Relaxed surfaces of Sc3Ni6Si2 (Im-3m)

Miller indices refer to the conventional cell with roughly a = 8.3 Å. A slab's termination, or an adsorbate's site, needn't be the most stable one. Unless it was free, the lattice is the bulk crystal's, which may come from another functional.

A (110) slab (24 Ni, 12 Sc and 8 Si atoms), relaxed in PBEsol with the first 17 atoms held:
44
Lattice="7.2554 0 0 -2.4185 6.8405 0 0 0 25.0708" pbc="T T F"
Si 1.209 1.71 10.412
Si 3.628 5.13 10.412
Ni 0 0 11.417
Ni 4.837 0.016 11.39
Ni 6.435 2.275 11.39
Ni -1.598 4.566 11.39
Ni 0 6.825 11.39
Sc 3.788 2.452 11.697
Sc 1.049 4.389 11.697
Si 3.628 0 13.374
Ni 5.658 1.13 13.374
Sc 1.049 1.484 13.374
Si -1.209 3.42 13.374
Sc 3.788 5.357 13.374
Ni -0.821 5.711 13.374
Sc 3.788 2.452 15.051
Sc 1.049 4.389 15.051
Si 3.628 0 7.387
Si -1.209 3.42 7.387
Sc 1.404 1.985 7.484
Ni 4.063 2.258 7.537
Ni 0.774 4.583 7.537
Sc 3.433 4.855 7.484
Sc 5.874 0.977 9.116
Sc -1.037 5.864 9.116
Ni 2.418 3.42 9.328
Ni 3.207 1.121 9.421
Ni -0.012 3.397 9.421
Ni 4.849 3.443 9.421
Ni 1.63 5.719 9.421
Ni 0 0 15.37
Ni 4.85 0.028 15.376
Ni 6.427 2.259 15.376
Ni -1.59 4.582 15.376
Ni -0.013 6.812 15.376
Si 1.199 1.696 16.441
Si 3.638 5.145 16.441
Ni 3.355 1.211 17.202
Ni 4.814 3.273 17.202
Ni 2.418 3.42 17.222
Ni 0.023 3.567 17.202
Ni 1.482 5.63 17.202
Sc 5.84 1.001 17.565
Sc -1.003 5.84 17.565

A (100) slab (36 Ni, 18 Sc and 12 Si atoms), relaxed in PBEsol with the first 22 atoms held:
66
Lattice="8.3778 0 0 0 8.3778 0 0 0 26.0832" pbc="T T F"
Ni 4.189 1.384 11.639
Ni 1.384 4.189 11.639
Ni 6.994 4.189 11.639
Ni 4.189 6.994 11.639
Sc 4.189 4.189 12.072
Si 2.094 2.094 12.35
Si 6.283 2.094 12.35
Si 2.094 6.283 12.35
Si 6.283 6.283 12.35
Sc 0 0 12.627
Ni 2.805 0 13.061
Ni 5.572 0 13.061
Ni 0 2.805 13.061
Ni 0 5.572 13.061
Ni 1.384 1.384 14.444
Ni 6.994 1.384 14.444
Sc 4.189 1.817 14.444
Sc 1.817 4.189 14.444
Sc 6.561 4.189 14.444
Sc 4.189 6.561 14.444
Ni 1.384 6.994 14.444
Ni 6.994 6.994 14.444
Ni 2.784 0 7.652
Ni 5.593 0 7.652
Ni 0 2.784 7.652
Ni 0 5.593 7.652
Sc 0 0 7.788
Si 2.04 2.04 8.158
Si 6.338 2.04 8.158
Si 2.04 6.338 8.158
Si 6.338 6.338 8.158
Sc 4.189 4.189 8.418
Ni 4.189 1.543 8.786
Ni 1.543 4.189 8.786
Ni 6.835 4.189 8.786
Ni 4.189 6.835 8.786
Sc 2.408 0 10.231
Sc 5.97 0 10.231
Sc 0 2.408 10.231
Sc 0 5.97 10.231
Ni 2.799 2.799 10.26
Ni 5.579 2.799 10.26
Ni 2.799 5.579 10.26
Ni 5.579 5.579 10.26
Ni 2.794 0 15.804
Ni 5.583 0 15.804
Ni 0 2.794 15.804
Ni 0 5.583 15.804
Sc 0 0 16.298
Si 2.08 2.08 16.57
Si 6.298 2.08 16.57
Si 2.08 6.298 16.57
Si 6.298 6.298 16.57
Sc 4.189 4.189 16.772
Ni 4.189 1.324 17.28
Ni 1.324 4.189 17.28
Ni 7.054 4.189 17.28
Ni 4.189 7.054 17.28
Sc 2.426 0 18.495
Sc 5.952 0 18.495
Sc 0 2.426 18.495
Ni 2.902 2.902 18.547
Ni 5.476 2.902 18.547
Ni 2.902 5.476 18.547
Ni 5.476 5.476 18.547
Sc 0 5.952 18.495

A (310) slab (48 Ni, 24 Sc and 16 Si atoms), relaxed in PBEsol with the first 38 atoms held:
88
Lattice="8.3778 0 0 -4.1889 13.2465 0 0 0 26.5214" pbc="T T F"
Sc 0 3.048 11.123
Sc 4.189 9.847 11.474
Ni 1.384 0.887 11.861
Ni 6.994 0.887 11.861
Sc 2.372 5.299 11.874
Sc 6.006 5.299 11.874
Ni -1.384 9.71 11.886
Ni 1.384 9.71 11.886
Si -2.094 11.922 11.874
Si 2.094 11.922 11.874
Sc 4.189 0.75 12.273
Sc 0 7.549 12.624
Ni 4.189 3.549 12.749
Ni 2.805 7.96 12.761
Ni 5.572 7.96 12.761
Ni 4.189 12.371 12.773
Si 2.094 2.649 13.198
Si 6.283 2.649 13.198
Ni 0 1.75 13.648
Ni 4.189 6.174 13.624
Ni -2.805 10.585 13.636
Ni 2.805 10.585 13.636
Sc 0 10.996 13.773
Sc 0 4.549 14.124
Sc 1.817 0 14.523
Sc 6.561 0 14.523
Ni 2.805 4.411 14.535
Ni 5.572 4.411 14.535
Si -2.094 6.623 14.523
Si 2.094 6.623 14.523
Ni -1.384 8.835 14.511
Ni 1.384 8.835 14.511
Sc 4.189 8.698 14.922
Sc 4.189 2.25 15.273
Ni 1.384 2.661 15.41
Ni 6.994 2.661 15.41
Ni 0 7.073 15.422
Ni 4.189 11.496 15.398
Ni 0 0.707 7.685
Si -2.112 13.147 7.965
Si 2.112 13.147 7.965
Ni 0 12.445 8.405
Ni 0 3.48 8.536
Sc 4.189 1.925 8.82
Ni 1.533 1.787 9.166
Ni 6.845 1.787 9.166
Si 2.043 4.03 9.23
Si 6.335 4.03 9.23
Sc -1.75 10.594 9.259
Sc 1.75 10.594 9.259
Ni 2.784 6.119 9.393
Ni 5.594 6.119 9.393
Sc 0 6.121 9.519
Ni 4.189 4.308 10.001
Sc 4.189 12.889 9.965
Ni 2.826 0.014 10.144
Ni 5.552 0.014 10.144
Ni 0 8.857 10.159
Si -2.05 7.929 10.49
Si 2.05 7.929 10.49
Ni 0 11.424 10.914
Ni 2.794 2.649 10.996
Ni 5.584 2.649 10.996
Ni 4.189 7.149 10.998
Si -2.104 10.564 15.863
Si 2.104 10.564 15.863
Ni 0 0.906 16.278
Ni -1.321 5.275 16.284
Ni 1.321 5.275 16.284
Ni 0 9.6 16.319
Sc 4.189 5.7 16.375
Sc 0 12.496 16.692
Ni 2.921 3.549 17.043
Ni 5.457 3.549 17.043
Sc -1.754 7.953 17.055
Sc 1.754 7.953 17.055
Ni -2.86 12.357 17.207
Ni 2.86 12.357 17.207
Si 2.078 1.376 17.283
Si 6.299 1.376 17.283
Sc 0 3.43 17.483
Sc 4.189 10.255 17.778
Ni 4.189 1.715 17.978
Ni -1.303 10.698 17.994
Ni 1.303 10.698 17.994
Ni -1.248 13.063 18.762
Ni 1.248 13.063 18.762
Sc 0 0.303 18.879

A (211) slab (36 Ni, 18 Sc and 12 Si atoms), relaxed in PBEsol with the first 27 atoms held:
66
Lattice="7.2554 0 0 0 11.848 0 0 0 26.6443" pbc="T T F"
Ni 1.598 1.984 11.209
Ni 6.435 5.924 11.224
Ni 1.598 9.864 11.209
Sc 6.206 1.677 11.385
Sc 6.206 10.171 11.385
Ni 0 3.94 12.338
Ni 0 7.908 12.338
Si 1.209 0 12.354
Ni 2.418 3.94 12.369
Ni 4.837 3.967 12.354
Si 1.209 5.924 12.354
Ni 2.418 7.908 12.369
Ni 4.837 7.881 12.354
Sc 3.468 1.677 13.322
Sc 3.468 10.171 13.322
Ni 0.821 1.984 13.499
Ni 3.239 5.924 13.483
Ni 0.821 9.864 13.499
Sc 5.886 5.924 13.837
Si 6.046 2.962 14.064
Si 6.046 8.886 14.064
Sc 6.206 0 14.29
Ni 1.598 0 14.644
Ni 4.016 3.94 14.629
Ni 4.016 7.908 14.629
Sc 1.369 4.247 14.806
Sc 1.369 7.601 14.806
Sc 1.25 0 7.595
Ni 3.778 0 8.017
Si 5.985 0 8.894
Ni 2.387 1.784 8.973
Ni 4.8 1.906 9.045
Ni 4.8 9.942 9.045
Ni 2.387 10.065 8.973
Ni 7.186 2.003 9.094
Ni 7.186 9.845 9.094
Sc 1.017 4.166 9.937
Sc 1.017 7.682 9.937
Ni 0.816 0 10.051
Ni 5.764 3.826 10.135
Ni 5.764 8.022 10.135
Sc 3.44 0 10.458
Si 3.609 3.027 10.575
Si 3.609 8.821 10.575
Sc 3.885 5.924 10.883
Ni 2.401 1.959 15.746
Ni 2.401 9.889 15.746
Si 3.606 0 15.814
Ni 0.005 1.961 15.752
Ni 4.826 2.02 15.828
Ni 4.826 9.828 15.828
Ni 0.005 9.887 15.752
Si 3.783 5.924 15.919
Sc 5.902 4.159 16.703
Sc 5.902 7.69 16.703
Ni 5.661 0 16.816
Ni 3.178 3.891 16.841
Ni 3.178 7.957 16.841
Sc 1.032 0 17.307
Si 1.224 2.937 17.547
Si 1.224 8.911 17.547
Ni 6.491 1.892 17.97
Ni 6.491 9.956 17.97
Sc 3.822 1.724 18.154
Sc 3.822 10.124 18.154
Si 5.81 0 19.073
